Relaxed surfaces of KCo2S2 (I4/mmm)

Miller indices refer to the conventional cell with roughly a = 3.8 Å, c = 13.1 Å. A slab's termination, or an adsorbate's site, needn't be the most stable one. Unless it was free, the lattice is the bulk crystal's, which may come from another functional.

A (001) slab (8 Co, 4 K and 8 S atoms, net moment 20 μB), relaxed in r2SCAN:
20
Lattice="5.1944 0 0 0 5.1944 0 0 0 29.2408" pbc="T T F"
K 0 0 8.182
S 2.597 0 9.76
S 0 2.597 9.76
Co 1.304 1.304 11.195
Co 3.89 1.304 11.195
Co 1.304 3.89 11.195
Co 3.89 3.89 11.195
S 0 0 12.623
S 2.597 2.597 12.631
K 2.597 0 14.62
K 0 2.597 14.62
S 0 0 16.609
S 2.597 2.597 16.617
Co 1.293 1.293 18.046
Co 3.901 1.293 18.046
Co 1.293 3.901 18.046
Co 3.901 3.901 18.046
S 2.597 0 19.481
S 0 2.597 19.481
K 2.597 2.597 21.059

A (001) slab (4 Co, 2 K and 4 S atoms, net moment 9.9 μB), relaxed in r2SCAN with the first 4 atoms held:
10
Lattice="3.673 0 0 0 3.673 0 0 0 27.2534" pbc="T T F"
K 0 0 12.633
S 1.836 1.836 14.62
Co 1.836 0 16.053
Co 0 1.836 16.053
S 0 0 7.867
Co 1.836 0 9.189
Co 0 1.836 9.189
S 1.836 1.836 10.678
S 0 0 17.486
K 1.836 1.836 19.084

A (105) slab (20 Co, 10 K and 20 S atoms, net moment 49.3 μB), relaxed in r2SCAN:
50
Lattice="7.346 0 0 -1.8365 11.4503 0 0 0 26.5312" pbc="T T F"
K -0.001 0.447 7.852
S 1.848 2.798 8.313
S 5.498 2.799 8.313
Co 1.835 5.031 8.633
Co 5.51 5.032 8.638
S 0.001 6.017 9.41
S 3.671 6.01 9.417
Co 0 3.567 9.515
Co 3.672 3.553 9.508
K 1.838 8.596 10.099
K 5.505 8.523 10.205
S -0.012 11.143 10.378
S 3.684 11.141 10.379
Co 1.83 2.024 10.526
Co 5.515 2.024 10.526
Co 3.673 0.538 11.535
Co -0.001 0.554 11.56
S -0.001 2.879 11.704
S 3.673 2.862 11.691
K 5.506 5.548 12.175
K 1.84 5.576 12.157
Co -0.008 10.558 12.646
Co 3.681 10.553 12.649
S 0.003 8.225 12.72
S 3.67 8.227 12.74
S 1.839 11.396 13.792
S 5.506 11.398 13.811
Co 1.829 9.07 13.882
Co 5.518 9.065 13.885
K 1.84 2.625 14.357
K 5.506 2.597 14.374
S 0.001 5.294 14.827
S 3.673 5.311 14.84
Co 0.001 7.619 14.972
Co 3.673 7.634 14.996
Co 1.831 6.149 16.005
Co 5.516 6.149 16.005
S 1.825 8.482 16.152
S 5.521 8.481 16.153
K 0.004 11.1 16.326
K 3.671 11.028 16.433
Co 0 4.606 17.016
Co 3.674 4.62 17.023
S -0.001 2.156 17.121
S 3.675 2.163 17.115
Co 1.836 3.141 17.893
Co 5.511 3.142 17.898
S 1.848 5.374 18.218
S 5.498 5.375 18.219
K 0.001 7.725 18.68
